Relaxed point defects in SrSiO3 (P21/c)

Each is one defect in a periodic cell, named by the atoms that it adds and removes. Nearby atoms may have rearranged, and its site needn't be the most stable one. Unless it was free, the lattice is the bulk crystal's, which may come from another functional.

One interstitial Ni atom (NiO48Si16Sr16, charge -2), loosely relaxed in r2SCAN:
81
Lattice="7.4762 -6.0792 0.011 7.4762 6.0792 0.011 1.3358 0 12.0194" pbc="T T T"
O 9.696 -3.428 0.501
O 2.674 -0.799 0.511
O 10.204 -0.794 0.537
O 9.538 2.664 0.472
Si 5.773 3.624 1.021
O 6.466 5.066 1.073
Si 5.712 -2.444 1.162
O 6.406 -0.975 1.25
Si 10.176 -2.125 1.409
Si 10.075 3.933 1.378
Sr 8.315 -5.489 1.503
Sr 8.406 0.658 1.502
O 6.527 2.371 1.64
O 6.532 -3.69 1.745
Sr 4.44 0.778 1.74
O 4.161 -2.607 1.769
O 11.765 -2.465 1.855
Sr 12.161 0.582 1.867
O 9.23 4.052 2.723
O 9.348 -2.043 2.761
Ni 6.241 -0.526 3.236
O 2.573 0.909 3.235
O 10.363 1.045 3.24
O 7.897 0.752 3.834
O 7.622 -5.404 4.07
Sr 7.432 -2.658 4.198
O 12.948 -0.768 4.235
Sr 7.307 3.264 4.182
Sr 3.643 -2.399 4.338
Sr 11.068 -2.404 4.535
Si 9.363 0.927 4.492
Si 1.74 0.806 4.595
O 12.899 1.939 4.84
Si 13.636 0.509 4.906
O 5.218 1.923 4.975
Si 5.559 0.299 5.093
O 9.379 2.257 5.404
O 9.296 -3.914 5.453
O 1.983 -0.505 5.536
O 9.782 -0.362 5.481
O 4.343 -0.515 5.847
O 6.655 0.413 6.453
O 14.044 0.359 6.498
O 7.181 -2.253 6.606
O 7.155 3.824 6.595
Si 2.98 -0.519 6.944
Si 10.151 -0.515 7.094
O 10.831 -1.966 7.222
Si 7.098 -0.853 7.386
Si 14.642 -0.878 7.437
Sr 5.235 -3.581 7.462
O 3.317 -1.996 7.535
Sr 5.258 2.467 7.483
O 10.952 0.704 7.756
Sr 9.004 -3.703 7.91
O 8.67 -0.485 7.892
O 3.419 0.77 7.856
Sr 8.993 2.506 7.851
O 8.672 5.634 7.928
O 6.248 -1.001 8.739
O 13.717 -1.026 8.753
O 6.978 -3.993 9.234
O 7.012 2.021 9.196
Sr 4.146 -0.606 9.937
Sr 11.733 -0.556 10.041
O 4.586 2.569 10.09
O 12.064 2.65 10.16
O 9.809 -2.289 10.314
O 9.71 3.753 10.299
Sr 7.98 5.544 10.422
Sr 7.977 -0.563 10.456
Si 6.16 2.168 10.524
Si 6.165 -3.842 10.593
O 9.903 1.063 10.719
O 9.858 -4.972 10.82
Si 10.586 -3.549 10.913
Si 10.537 2.528 10.879
O 6.091 0.803 11.344
O 13.565 0.863 11.416
O 6.753 -2.606 11.527
O 6.663 3.439 11.452

One interstitial Ni atom (NiO48Si16Sr16, charge -4), loosely relaxed in r2SCAN:
81
Lattice="7.4762 -6.0792 0.011 7.4762 6.0792 0.011 1.3358 0 12.0194" pbc="T T T"
Ni 4.194 3.363 0.072
O 9.853 2.667 0.44
O 2.437 -0.729 0.517
O 8.698 -3.053 0.665
O 10.012 -0.691 0.709
Si 6.241 3.498 0.915
Si 5.634 -2.407 1.195
O 6.401 -0.992 1.201
Sr 8.085 -5.324 1.369
Si 10.035 4.008 1.386
Si 9.679 -2.068 1.534
Sr 8.231 0.713 1.598
Sr 4.414 0.793 1.646
O 6.555 4.932 1.693
O 4.144 -2.121 1.898
Sr 11.998 0.242 1.911
O 6.182 -3.671 2.018
O 11.124 -2.674 2.015
O 6.418 2.283 2.026
O 9.199 3.937 2.74
O 8.957 -1.681 2.931
O 2.388 0.991 3.135
O 10.082 1.086 3.293
Sr 7.152 3.689 3.994
O 7.48 -5.499 4.135
O 7.61 0.604 4.146
Sr 7.154 -2.533 4.185
O 5.367 -0.737 4.354
O 12.704 -0.688 4.418
Sr 10.982 3.582 4.428
Sr 10.895 -2.474 4.454
Si 1.615 0.864 4.519
Si 9.193 0.918 4.606
Si 6.127 0.54 4.927
O 5.373 1.954 4.869
Si 13.504 0.562 5.003
O 12.791 1.99 4.975
O 9.137 -3.903 5.432
O 2.113 -0.464 5.37
O 9.68 -0.369 5.517
O 9.146 2.249 5.476
O 6.598 0.355 6.527
O 7.063 3.894 6.527
O 7.133 -2.279 6.607
O 14.023 0.423 6.569
Si 2.644 -0.615 6.942
O 3.38 -2.032 6.987
O 10.861 -2.006 7.101
Si 10.153 -0.571 7.096
Si 7.1 -0.932 7.444
Si 14.539 -0.876 7.438
Sr 5.298 2.44 7.415
O 3.452 0.631 7.488
O 10.935 0.668 7.722
Sr 12.763 2.469 7.711
O 8.678 5.479 7.846
O 8.674 -0.567 7.917
Sr 9.071 2.429 7.938
Sr 9.278 -3.685 8.184
O 6.251 -1.081 8.779
O 13.729 -0.93 8.8
O 7.082 2.265 9.237
O 7.218 -4.032 9.34
O 4.517 2.001 9.608
O 10.162 3.688 9.855
O 10.07 -2.274 10.141
Sr 4.248 -0.446 10.063
O 12.233 2.133 10.153
Sr 11.776 -0.418 10.26
Sr 8.088 5.26 10.441
Si 5.992 2.141 10.459
Sr 8.072 -0.756 10.565
Si 6.295 -4.042 10.663
O 9.76 1.082 10.839
O 9.93 -4.883 10.888
Si 10.832 -3.447 11.063
Si 10.202 2.62 11.082
O 6.201 0.658 11.184
O 6.679 -2.72 11.613
O 13.971 0.703 11.567
O 8.886 3.326 11.911

One interstitial Ni atom (NiO48Si16Sr16, charge -3, atomic moments summing to 0.7 μB), loosely relaxed in r2SCAN:
81
Lattice="7.4762 -6.0792 0.011 7.4762 6.0792 0.011 1.3358 0 12.0194" pbc="T T T"
Ni 12.037 -2.267 0.108
O 9.287 -3.397 0.453
O 2.625 -0.774 0.547
O 9.96 2.605 0.497
O 10.298 -0.924 0.588
Si 6.518 3.542 0.975
Si 5.705 -2.447 1.123
O 6.465 -1.028 1.116
Sr 8.23 -5.476 1.433
Si 10.163 3.954 1.421
Si 9.948 -2.257 1.471
Sr 8.386 0.556 1.516
O 6.41 -3.696 1.844
Sr 4.556 0.821 1.796
Sr 12.134 0.312 1.928
O 6.717 4.915 1.898
O 4.272 -2.265 1.953
O 6.659 2.233 1.972
O 11.354 -2.777 2.087
O 8.996 -1.882 2.705
O 9.312 3.982 2.77
O 2.454 1.021 3.176
O 10.091 0.952 3.274
Sr 7.231 3.668 4.022
O 7.51 -5.432 4.118
Sr 7.172 -2.466 4.115
O 7.622 0.52 4.169
O 5.344 -0.68 4.297
O 12.735 -0.65 4.417
Si 9.106 -5.145 4.54
Sr 3.516 -2.414 4.471
Sr 10.958 -2.424 4.468
Si 9.204 0.889 4.595
O 5.384 1.993 4.834
Si 6.116 0.57 4.916
O 12.81 2.035 4.898
Si 13.531 0.611 4.975
O 9.122 -3.799 5.402
O 2.095 -0.362 5.433
O 9.16 2.239 5.439
O 9.677 -0.393 5.532
O 6.49 0.394 6.537
O 6.981 3.867 6.526
O 7.039 -2.246 6.606
O 14.029 0.468 6.55
O 3.339 -1.955 7.006
Si 2.575 -0.554 7.012
Si 10.065 -0.548 7.133
O 10.759 -1.987 7.235
Si 6.99 -0.892 7.443
Si 14.456 -0.878 7.402
Sr 5.181 2.457 7.539
O 3.317 0.711 7.632
Sr 12.608 2.503 7.71
O 10.829 0.702 7.763
Sr 8.909 -3.621 7.914
O 8.564 -0.519 7.911
Sr 8.937 2.487 7.916
O 8.584 5.447 7.857
O 13.588 -0.962 8.724
O 6.14 -1.028 8.78
O 6.997 -4.04 9.267
O 6.917 2.205 9.283
O 10.183 3.632 9.778
O 4.324 2.148 9.967
Sr 4.195 -0.437 10.121
O 9.72 -2.344 10.169
Sr 11.683 -0.464 10.161
O 12.084 2.13 10.227
Sr 7.964 5.18 10.411
Sr 7.906 -0.564 10.545
Si 6.197 -4.044 10.66
Si 5.986 2.297 10.651
O 9.615 -5.06 10.792
Si 10.389 -3.642 10.837
O 9.762 1.067 10.937
Si 10.389 2.584 11.039
O 6.084 0.795 11.344
O 13.894 0.704 11.541
O 6.633 -2.704 11.553
O 9.122 3.473 11.926

One interstitial Ni atom (NiO48Si16Sr16, charge -1, atomic moments summing to 0.8 μB), loosely relaxed in r2SCAN:
81
Lattice="7.4762 -6.0792 0.011 7.4762 6.0792 0.011 1.3358 0 12.0194" pbc="T T T"
O 9.709 -3.437 0.506
O 2.677 -0.772 0.528
O 9.625 2.69 0.465
O 10.214 -0.795 0.551
Si 5.777 3.614 1.029
Si 5.709 -2.447 1.142
O 6.469 5.053 1.093
O 6.365 -0.969 1.345
Si 10.177 -2.13 1.417
Sr 8.458 0.712 1.437
Si 10.094 3.964 1.4
Sr 8.297 -5.484 1.489
O 6.525 2.35 1.644
Sr 4.393 0.811 1.679
O 6.519 -3.679 1.754
O 4.195 -2.503 1.852
O 11.765 -2.48 1.864
Sr 12.164 0.56 1.894
O 9.224 4.037 2.73
O 9.338 -2.052 2.765
O 2.579 0.877 3.226
O 10.318 1.057 3.234
Ni 6.378 -0.394 3.272
O 7.866 0.686 3.809
O 7.615 -5.418 4.059
Sr 7.461 -2.73 4.209
O 12.933 -0.77 4.24
Sr 7.285 3.307 4.178
Sr 3.562 -2.477 4.41
Sr 11.058 -2.405 4.543
Si 9.329 0.889 4.489
Si 1.738 0.775 4.581
O 12.895 1.936 4.82
Si 13.63 0.504 4.905
O 5.218 1.953 4.992
Si 5.537 0.348 5.136
O 9.294 -3.943 5.44
O 9.294 2.218 5.393
O 1.961 -0.537 5.522
O 9.759 -0.385 5.473
O 4.32 -0.522 5.773
O 6.633 0.407 6.456
O 14.052 0.369 6.495
O 7.165 -2.256 6.576
O 7.153 3.833 6.59
Si 2.966 -0.536 6.923
Si 10.137 -0.524 7.092
O 10.818 -1.973 7.218
Si 7.086 -0.871 7.379
Si 14.649 -0.871 7.434
Sr 5.259 2.512 7.505
Sr 12.725 2.475 7.496
O 10.797 4.051 7.468
O 10.934 0.701 7.743
O 3.444 0.746 7.819
Sr 9.018 -3.725 7.909
O 8.653 -0.496 7.882
Sr 8.988 2.508 7.851
O 8.687 5.628 7.921
O 6.24 -1.026 8.729
O 13.724 -1.019 8.75
O 7.019 2.019 9.196
O 7.009 -4.001 9.251
Sr 4.154 -0.584 9.932
Sr 11.743 -0.545 10.051
O 4.591 2.574 10.09
O 12.086 2.635 10.137
O 9.818 -2.267 10.339
O 9.742 3.77 10.301
Sr 7.986 -0.544 10.417
Sr 7.986 5.544 10.425
Si 6.165 2.17 10.521
Si 6.179 -3.844 10.597
O 9.861 -4.96 10.809
O 9.916 1.085 10.755
Si 10.591 -3.539 10.916
Si 10.571 2.546 10.878
O 6.096 0.797 11.329
O 13.584 0.879 11.447
O 6.737 -2.58 11.533
O 6.668 3.432 11.46

One interstitial Ni atom (NiO48Si16Sr16, charge +1, atomic moments summing to 1 μB), loosely relaxed in r2SCAN:
81
Lattice="7.4762 -6.0792 0.011 7.4762 6.0792 0.011 1.3358 0 12.0194" pbc="T T T"
Ni 7.998 -1.624 0.236
O 9.872 -0.932 0.533
O 9.613 2.717 0.474
O 9.849 -3.576 0.562
O 2.708 -0.759 0.565
Si 5.674 -2.572 1.132
Si 5.742 3.642 1.088
O 6.51 5.044 1.152
O 6.489 -1.162 1.301
Si 10.112 3.972 1.42
Si 10.139 -2.215 1.483
Sr 8.318 0.859 1.544
Sr 8.34 -5.503 1.56
O 6.436 -3.819 1.775
O 6.424 2.376 1.78
O 4.204 -2.474 1.905
O 11.746 -2.262 1.898
Sr 4.562 0.546 1.912
Sr 12.091 0.499 1.999
O 9.327 -2.139 2.841
O 9.266 4.071 2.765
O 10.086 1.022 3.241
O 2.621 1.025 3.254
Sr 7.299 -2.517 4.103
O 7.679 0.561 4.116
Sr 7.314 3.602 4.143
O 7.675 -5.505 4.157
O 5.416 -0.703 4.191
O 12.909 -0.713 4.263
Sr 3.571 -2.418 4.507
Sr 11.077 -2.44 4.557
Si 1.787 0.908 4.605
Si 9.258 0.898 4.601
O 5.456 1.97 4.791
O 12.903 1.956 4.814
Si 6.167 0.535 4.87
Si 13.647 0.539 4.934
O 9.217 2.249 5.448
O 9.235 -3.834 5.482
O 2.285 -0.38 5.511
O 9.777 -0.377 5.516
O 7.081 -2.304 6.548
O 6.53 0.336 6.476
O 14.006 0.363 6.546
O 7.094 3.817 6.596
Si 2.66 -0.542 7.12
Si 10.121 -0.55 7.132
O 3.38 -1.972 7.222
O 10.837 -1.98 7.284
Si 7.023 -0.948 7.378
Si 14.526 -0.912 7.459
Sr 5.252 2.402 7.507
Sr 12.712 2.422 7.54
O 3.413 0.702 7.788
O 10.859 0.696 7.813
Sr 8.966 -3.634 7.917
O 8.6 -0.585 7.862
Sr 8.993 2.526 7.915
O 8.631 5.535 7.897
O 6.178 -1.076 8.723
O 13.703 -1.062 8.814
O 7.005 -4.132 9.294
O 7.024 1.958 9.259
Sr 4.228 -0.568 10.073
Sr 11.712 -0.517 10.072
O 4.609 2.487 10.099
O 12.065 2.551 10.122
O 9.795 3.803 10.242
Sr 7.9 -0.376 10.3
O 9.869 -2.306 10.505
Sr 15.438 -0.547 10.529
Si 6.139 -3.941 10.62
Si 6.181 2.157 10.602
O 9.868 -5.007 10.826
O 9.848 1.128 10.778
Si 10.562 2.557 10.882
Si 10.665 -3.639 10.986
O 6.674 -2.663 11.534
O 6.141 0.813 11.467
O 13.492 0.8 11.507
O 6.668 3.442 11.509

One interstitial Ni atom (NiO48Si16Sr16, charge +3, atomic moments summing to 1 μB), loosely relaxed in r2SCAN:
81
Lattice="7.4762 -6.0792 0.011 7.4762 6.0792 0.011 1.3358 0 12.0194" pbc="T T T"
O 9.662 -1.035 0.487
O 9.651 2.693 0.472
O 9.879 -3.568 0.598
O 2.923 -0.83 0.662
Ni 8.125 -2.181 0.768
Si 5.641 -2.42 0.894
O 6.485 -1.014 1.005
Si 5.79 3.741 1.086
O 6.549 5.136 1.148
O 6.84 -3.473 1.287
Si 10.263 -2.198 1.472
Sr 1.02 0.435 1.538
Sr 8.297 0.889 1.528
Si 10.231 3.872 1.452
O 6.426 2.461 1.78
O 4.354 -2.682 1.877
Sr 4.622 0.633 1.941
O 11.779 -2.102 1.95
Sr 12.234 0.671 2.134
O 9.1 -2.161 2.596
O 9.401 3.986 2.802
O 10.103 0.803 3.203
O 2.682 1.13 3.246
O 7.751 -5.561 4.102
O 5.46 -0.682 4.133
O 7.678 0.629 4.099
Sr 7.316 -2.471 4.246
Sr 7.383 3.556 4.163
O 12.974 -0.765 4.255
Sr 3.636 -2.366 4.59
Sr 11.118 -2.406 4.615
Si 9.281 0.847 4.578
Si 1.83 0.95 4.584
O 12.983 1.908 4.558
O 5.443 1.98 4.802
Si 13.719 0.507 4.874
Si 6.175 0.554 4.867
O 9.192 -3.768 5.425
O 9.333 2.207 5.409
O 9.683 -0.453 5.529
O 2.362 -0.296 5.519
O 6.54 0.312 6.464
O 14.026 0.415 6.496
O 6.961 -2.342 6.6
O 7.098 3.844 6.584
Si 2.67 -0.505 7.144
O 3.363 -1.952 7.231
Si 10.046 -0.596 7.15
O 10.794 -2.012 7.317
Si 6.965 -0.967 7.414
Si 14.516 -0.876 7.433
Sr 5.244 2.397 7.513
Sr 12.639 2.354 7.567
O 3.401 0.732 7.844
O 10.773 0.665 7.815
Sr 8.873 -3.669 7.854
O 8.551 -0.679 7.909
Sr 8.946 2.546 7.89
O 8.618 5.579 7.877
O 6.136 -1.039 8.762
O 13.662 -0.985 8.774
O 6.965 -4.19 9.316
O 6.973 2.053 9.28
Sr 11.648 -0.544 10.004
Sr 4.239 -0.671 10.118
O 11.971 2.4 10.069
O 4.532 2.708 10.116
O 9.749 3.756 10.284
Sr 7.834 -0.374 10.389
Sr 15.415 -0.5 10.496
Si 13.531 2.111 10.615
Si 6.12 2.265 10.606
O 9.585 -2.452 10.86
O 2.505 0.962 10.889
O 9.786 1.066 10.883
Si 10.506 2.497 10.902
Si 10.655 -3.696 11.014
O 6.467 -2.548 11.38
O 6.013 0.925 11.464
O 6.602 3.543 11.547
O 13.477 0.854 11.61

One interstitial Fe atom (FeO48Si16Sr16, charge +2, atomic moments summing to 3.9 μB), loosely relaxed in r2SCAN:
81
Lattice="7.4762 -6.0792 0.011 7.4762 6.0792 0.011 1.3358 0 12.0194" pbc="T T T"
O 9.981 -3.554 0.544
O 10.196 -0.837 0.549
O 9.602 2.694 0.467
O 2.804 -0.802 0.608
Fe 8.031 -2.248 0.791
Si 5.567 -2.462 1.004
O 6.389 -1.045 1.115
Si 5.831 3.645 1.093
O 6.535 5.075 1.153
Si 10.351 -2.164 1.41
Si 10.121 3.918 1.433
O 6.619 -3.598 1.507
Sr 0.934 0.511 1.526
Sr 8.37 0.758 1.504
O 6.542 2.375 1.735
O 4.208 -2.633 1.902
Sr 4.588 0.659 1.893
O 11.852 -2.348 2.013
Sr 12.145 0.589 1.979
O 9.167 -2.134 2.531
O 9.288 4.061 2.776
O 10.104 0.899 3.232
O 2.641 1.082 3.225
O 7.697 -5.51 4.095
O 7.674 0.565 4.097
Sr 7.334 3.569 4.139
Sr 7.313 -2.483 4.191
O 5.426 -0.706 4.17
O 12.928 -0.728 4.25
Sr 3.581 -2.395 4.52
Sr 11.094 -2.413 4.559
Si 1.795 0.934 4.565
Si 9.259 0.866 4.586
O 12.942 1.957 4.694
O 5.444 1.967 4.785
Si 6.167 0.534 4.863
Si 13.673 0.537 4.882
O 9.203 -3.78 5.404
O 9.25 2.227 5.416
O 9.71 -0.425 5.526
O 2.308 -0.323 5.498
O 6.55 0.331 6.466
O 14.038 0.402 6.496
O 7.032 -2.308 6.577
O 7.1 3.844 6.583
Si 10.089 -0.578 7.143
Si 2.673 -0.52 7.11
O 3.375 -1.961 7.192
O 10.812 -2.008 7.284
Si 7.008 -0.945 7.406
Si 14.532 -0.877 7.433
Sr 5.261 2.407 7.489
Sr 12.677 2.382 7.522
Sr 8.918 -3.663 7.829
O 3.425 0.718 7.788
O 10.83 0.678 7.795
O 8.59 -0.636 7.908
Sr 8.977 2.529 7.883
O 8.638 5.569 7.875
O 6.165 -1.033 8.749
O 13.702 -0.976 8.788
O 7.018 2.034 9.243
O 6.999 -4.066 9.258
Sr 4.239 -0.643 10.09
Sr 11.727 -0.516 10.086
O 12.004 2.434 10.079
O 4.595 2.672 10.058
O 9.766 3.747 10.244
Sr 7.87 -0.433 10.402
Sr 15.45 -0.524 10.499
Si 6.11 -3.921 10.569
Si 6.166 2.226 10.572
O 2.5 1.042 10.828
O 9.814 1.056 10.846
O 9.744 -2.336 10.861
Si 10.521 2.496 10.886
Si 10.72 -3.646 10.99
O 6.5 -2.555 11.438
O 6.046 0.87 11.406
O 13.587 0.861 11.508
O 6.66 3.473 11.54

One interstitial Fe atom (FeO48Si16Sr16, charge +4, atomic moments summing to 3.9 μB), loosely relaxed in r2SCAN:
81
Lattice="7.4762 -6.0792 0.011 7.4762 6.0792 0.011 1.3358 0 12.0194" pbc="T T T"
O 9.648 2.724 0.428
O 9.78 -0.962 0.537
O 9.921 -3.56 0.574
O 2.872 -0.794 0.65
Fe 8.032 -2.105 0.78
Si 5.562 -2.495 0.907
O 6.429 -1.068 0.967
Si 5.795 3.719 1.098
O 6.558 5.115 1.15
O 6.734 -3.542 1.355
Si 10.174 3.907 1.432
Si 10.288 -2.187 1.459
Sr 0.995 0.491 1.564
Sr 8.366 0.955 1.564
O 6.446 2.436 1.77
O 4.276 -2.664 1.883
Sr 4.613 0.636 1.918
O 11.803 -2.152 1.984
Sr 12.217 0.633 2.105
O 9.111 -2.214 2.574
O 9.323 3.973 2.77
O 10.135 0.817 3.248
O 2.698 1.109 3.258
O 7.75 -5.496 4.108
O 5.476 -0.692 4.109
O 7.697 0.627 4.101
Sr 7.356 3.56 4.165
Sr 7.335 -2.486 4.264
O 12.995 -0.742 4.258
Sr 3.619 -2.366 4.535
Sr 11.124 -2.386 4.587
Si 9.289 0.854 4.607
Si 1.845 0.957 4.595
O 12.966 1.941 4.625
Si 6.186 0.543 4.847
O 5.453 1.972 4.809
Si 13.721 0.542 4.871
O 9.309 2.227 5.425
O 9.243 -3.766 5.45
O 2.341 -0.313 5.522
O 9.689 -0.447 5.556
O 6.556 0.29 6.448
O 14.066 0.432 6.494
O 6.996 -2.366 6.63
O 7.064 3.847 6.652
Si 2.695 -0.517 7.132
O 3.383 -1.962 7.217
Si 10.066 -0.599 7.17
O 10.826 -2.006 7.347
Si 6.994 -0.973 7.402
Si 14.574 -0.828 7.414
Sr 5.22 2.337 7.475
Sr 12.608 2.348 7.495
O 3.417 0.714 7.847
O 10.783 0.663 7.84
Sr 8.914 -3.662 7.869
O 8.566 -0.686 7.926
Sr 8.976 2.54 7.89
O 8.649 5.569 7.889
O 6.147 -1.018 8.754
O 13.703 -0.89 8.788
O 6.915 -4.258 9.278
O 6.965 2.117 9.259
O 11.946 2.369 10.037
Sr 4.227 -0.667 10.11
Sr 11.607 -0.552 10.078
O 4.537 2.716 10.09
O 9.735 3.743 10.242
Sr 7.837 -0.366 10.382
Sr 15.468 -0.524 10.567
Si 13.482 2.065 10.603
Si 6.105 2.281 10.599
O 9.628 -2.419 10.866
O 2.495 0.992 10.871
O 9.765 1.061 10.899
Si 10.487 2.491 10.876
Si 10.676 -3.68 11.012
O 6.447 -2.61 11.367
O 6.023 0.913 11.411
O 13.456 0.797 11.568
O 6.592 3.538 11.556

One interstitial Fe atom (FeO48Si16Sr16, atomic moments summing to 2.1 μB), loosely relaxed in r2SCAN:
81
Lattice="7.4762 -6.0792 0.011 7.4762 6.0792 0.011 1.3358 0 12.0194" pbc="T T T"
Fe 7.809 -1.872 0.226
O 9.892 -3.545 0.538
O 9.647 2.705 0.458
O 10.138 -0.806 0.6
O 2.662 -0.749 0.56
Si 5.765 -2.574 1.068
Si 5.732 3.603 1.115
O 6.492 5.015 1.179
Si 10.148 3.97 1.407
Si 10.132 -2.163 1.468
O 6.534 -1.155 1.519
Sr 8.328 0.761 1.511
Sr 8.314 -5.475 1.551
O 6.456 2.339 1.771
O 6.332 -3.882 1.852
O 4.241 -2.406 1.893
O 11.748 -2.37 1.941
Sr 4.566 0.504 1.911
Sr 12.033 0.474 1.941
O 9.28 4.053 2.748
O 9.346 -2.096 2.853
O 2.609 1.011 3.246
O 10.082 1.048 3.253
Sr 7.252 -2.474 4.018
O 7.674 0.543 4.127
Sr 7.326 3.619 4.119
O 7.665 -5.509 4.154
O 5.377 -0.676 4.261
O 12.9 -0.708 4.28
Sr 3.57 -2.438 4.463
Sr 11.071 -2.443 4.536
Si 1.777 0.902 4.598
Si 9.25 0.9 4.603
O 5.479 2 4.812
Si 13.639 0.55 4.935
Si 6.171 0.555 4.893
O 12.898 1.967 4.854
O 9.237 -3.842 5.477
O 2.268 -0.39 5.507
O 9.781 -0.371 5.52
O 9.198 2.25 5.454
O 7.08 -2.28 6.506
O 6.561 0.374 6.497
O 14.019 0.376 6.548
O 7.106 3.834 6.608
Si 10.127 -0.553 7.131
Si 2.664 -0.539 7.113
O 3.371 -1.974 7.224
O 10.846 -1.983 7.276
Si 7.029 -0.943 7.364
Si 14.536 -0.894 7.467
Sr 5.26 2.418 7.508
Sr 12.713 2.435 7.512
O 3.428 0.709 7.76
O 10.856 0.697 7.81
Sr 8.972 -3.626 7.898
O 8.608 -0.61 7.866
Sr 8.998 2.521 7.912
O 8.641 5.557 7.907
O 6.164 -1.076 8.695
O 13.713 -1.024 8.825
O 7.011 -4.02 9.276
O 7.027 1.981 9.257
Sr 4.251 -0.597 10.105
Sr 11.731 -0.489 10.133
O 12.018 2.444 10.057
O 4.616 2.508 10.081
O 9.802 3.788 10.242
Sr 7.893 -0.403 10.298
O 9.881 -2.302 10.518
Sr 7.983 5.52 10.541
Si 6.118 -3.9 10.594
Si 6.179 2.159 10.601
O 9.91 -5.028 10.797
O 9.812 1.115 10.792
Si 10.553 2.531 10.882
Si 10.678 -3.646 10.984
O 6.128 0.804 11.447
O 6.42 -2.58 11.53
O 13.578 0.824 11.458
O 6.672 3.43 11.523

One interstitial Fe atom (FeO48Si16Sr16, charge -2, atomic moments summing to 2 μB), loosely relaxed in r2SCAN:
81
Lattice="7.4762 -6.0792 0.011 7.4762 6.0792 0.011 1.3358 0 12.0194" pbc="T T T"
O 9.583 -3.398 0.444
O 2.73 -0.813 0.548
O 10.192 -0.797 0.542
O 9.725 2.631 0.516
Si 5.799 -2.456 1.021
O 6.49 -1.014 1.067
Si 5.727 3.594 1.133
O 6.422 5.06 1.238
Si 10.113 -2.151 1.383
Si 10.194 3.935 1.431
Sr 8.474 -5.369 1.453
Sr 8.34 0.577 1.511
O 6.568 -3.701 1.635
O 6.552 2.356 1.722
O 11.667 -2.637 1.785
O 4.317 -2.47 1.847
Sr 11.926 0.795 1.773
Sr 4.715 0.559 1.878
O 9.255 -2.06 2.721
O 9.378 3.987 2.79
Fe 13.897 -0.458 3.207
O 2.898 1.035 3.224
O 10.056 0.881 3.27
O 7.927 -5.365 3.819
O 7.626 0.648 4.082
Sr 7.318 -2.816 4.2
O 5.48 -0.797 4.229
Sr 7.446 3.365 4.236
Sr 11.139 -2.398 4.374
Si 1.912 0.906 4.484
Sr 3.605 -2.436 4.551
Si 9.221 0.768 4.627
O 5.423 1.905 4.835
Si 6.165 0.478 4.906
O 12.726 1.93 5.019
Si 13.04 0.285 5.102
O 9.375 -3.842 5.399
O 2.324 -0.377 5.478
O 9.311 2.12 5.487
O 9.433 -0.55 5.566
O 11.791 -0.476 5.854
O 6.572 0.332 6.498
O 14.125 0.394 6.501
O 7.148 -2.281 6.612
O 7.187 3.794 6.638
Si 10.464 -0.546 6.958
Si 2.68 -0.539 7.097
O 3.358 -1.99 7.224
Si 7.163 -0.906 7.443
Si 14.576 -0.877 7.417
O 10.814 -2.035 7.506
Sr 12.741 2.429 7.508
Sr 5.244 2.453 7.473
Sr 8.997 -3.582 7.844
O 3.477 0.68 7.763
O 10.893 0.725 7.902
Sr 9.019 2.352 7.936
O 8.676 5.569 7.903
O 8.668 -0.489 7.953
O 6.231 -1.045 8.755
O 13.738 -1.027 8.778
O 7.03 -4.074 9.208
O 6.998 2.027 9.244
Sr 4.261 -0.577 10.044
Sr 11.646 -0.606 9.969
O 12.077 2.548 10.115
O 4.601 2.619 10.12
O 9.733 -2.326 10.284
O 9.823 3.775 10.341
Sr 7.989 -0.54 10.422
Si 6.18 -3.921 10.536
Sr 7.993 5.508 10.467
Si 6.168 2.204 10.589
O 9.912 -5.017 10.739
O 9.872 1.093 10.838
Si 10.557 -3.553 10.86
Si 10.604 2.514 10.932
O 6.079 0.845 11.421
O 13.597 0.799 11.374
O 6.682 -2.642 11.454
O 6.751 3.452 11.509

One interstitial Fe atom (FeO48Si16Sr16, charge -4), loosely relaxed in r2SCAN:
81
Lattice="7.4762 -6.0792 0.011 7.4762 6.0792 0.011 1.3358 0 12.0194" pbc="T T T"
O 7.158 2.55 0.031
Fe 11.28 -2.891 0.242
O 9.609 2.612 0.364
O 9.182 -0.518 0.457
O 2.668 -0.861 0.635
O 9.294 -3.142 0.679
Si 5.938 3.436 0.834
O 6.547 4.987 1.035
Si 5.677 -2.519 1.221
Sr 8.291 -5.38 1.375
Si 10.054 3.815 1.394
Si 9.516 -1.72 1.478
O 6.247 -1.048 1.479
Sr 4.417 0.704 1.583
Sr 7.933 0.947 1.806
O 6.443 -3.745 1.916
O 4.129 -2.681 1.874
O 11.12 -1.783 1.872
Sr 12.046 0.463 1.887
O 6.058 2.598 2.291
O 9.179 3.857 2.734
O 8.822 -1.63 2.908
O 2.533 1.024 3.176
O 9.998 1.085 3.264
O 7.564 -5.543 4.057
Sr 7.154 -2.503 4.2
Sr 7.22 3.63 4.183
Sr 10.978 -2.504 4.297
O 12.806 -0.721 4.321
O 7.57 0.654 4.254
O 5.35 -0.751 4.529
Si 1.676 0.863 4.511
Sr 10.971 3.571 4.482
Si 9.197 0.901 4.633
O 12.839 1.95 4.848
Si 13.582 0.534 4.922
O 5.375 1.964 5.037
Si 6.102 0.543 5.082
O 9.129 -3.874 5.374
O 2.114 -0.485 5.372
O 9.725 -0.417 5.453
O 9.212 2.215 5.537
O 14.081 0.409 6.49
O 7.224 -2.269 6.631
O 6.648 0.359 6.649
O 7.143 3.878 6.632
O 10.948 -2.01 7.025
Si 2.653 -0.558 6.965
Si 10.262 -0.568 7.021
O 3.377 -1.981 7.118
O 3.455 0.74 7.352
Si 7.225 -0.933 7.505
Si 14.577 -0.84 7.461
Sr 5.354 -3.629 7.611
O 11.062 0.686 7.578
Sr 5.324 2.47 7.57
O 8.816 -0.562 7.895
O 8.691 5.608 7.86
Sr 9.202 -3.635 7.972
Sr 9.078 2.405 8.092
O 13.709 -0.847 8.783
O 6.475 -1.128 8.876
O 7.289 -4.155 9.37
O 7.047 2.297 9.403
O 4.565 1.644 9.653
O 10.197 -2.483 10.018
O 12.348 2.727 9.966
Sr 4.412 -0.785 10.166
O 9.779 3.911 10.185
Sr 11.775 -0.444 10.258
O 9.861 1.218 10.293
Sr 15.477 -0.443 10.509
Si 6.257 -3.861 10.584
Sr 8.31 -0.749 10.643
Si 5.997 1.983 10.648
Si 10.996 -3.684 10.852
O 9.961 -4.998 10.992
Si 9.843 2.601 11.107
O 6.375 0.471 11.241
O 13.564 0.883 11.502
O 6.873 -2.677 11.603
